Relaxed crystal structures

C4N4S3 (Pbcn), relaxed in r2SCAN+rVV10:
{"group": "Pbcn", "cell": {"a": 3.774, "b": 16.702, "c": 10.761}, "sites": [["C", "8d", 0.0888, 0.086, 0.193], ["C", "8d", 0.1835, 0.0105, 0.1425], ["N", "8d", 0.164, 0.2482, 0.1389], ["N", "8d", 0.231, 0.4493, 0.1017], ["S", "4c", 0, 0.2959, 0.25], ["S", "8d", 0.2355, 0.1593, 0.0935]]}

Sn(CN2)2 (Pbcn), relaxed in r2SCAN+rVV10:
{"group": "Pbcn", "cell": {"a": 9.448, "b": 7.197, "c": 5.788}, "sites": [["Sn", "4c", 0, 0.1252, 0.25], ["C", "8d", 0.2571, 0.3673, 0.4047], ["N", "8d", 0.1357, 0.3311, 0.3753], ["N", "8d", 0.3822, 0.4159, 0.4404]]}

Ti(CN2)2 (Pbcn), relaxed in r2SCAN+rVV10:
{"group": "Pbcn", "cell": {"a": 9.291, "b": 7.344, "c": 5.491}, "sites": [["Ti", "4c", 0, 0.1226, 0.25], ["C", "8d", 0.2617, 0.3619, 0.3929], ["N", "8d", 0.1438, 0.3046, 0.3526], ["N", "8d", 0.3835, 0.422, 0.4388]]}

In2(CN2)3 (P63/mcm), relaxed in r2SCAN+rVV10:
{"group": "P6_3/mcm", "cell": {"a": 5.951, "c": 9.754}, "sites": [["In", "4d", "1/3", "2/3", 0], ["C", "6g", 0.3754, 0, 0.25], ["N", "12k", 0.3747, 0, 0.1246]]}

In2(CN2)3 (P321), relaxed in r2SCAN+rVV10:
{"group": "P321", "cell": {"a": 6.027, "c": 19.346}, "sites": [["In", "2d", "1/3", "2/3", 0.1276], ["In", "2d", "2/3", "1/3", 0.124], ["In", "2d", "2/3", "1/3", 0.3792], ["In", "2c", 0, 0, 0.3713], ["C", "3e", 0.3781, 0, 0], ["C", "6g", 0.6638, 0.0256, 0.2507], ["C", "3f", 0.3053, 0, 0.5], ["N", "6g", 0.3769, -0.0023, 0.0633], ["N", "6g", 0.6056, 0.0014, 0.1896], ["N", "6g", 0.7219, 0.0594, 0.3118], ["N", "6g", 0.3291, 0.0565, 0.4388]]}
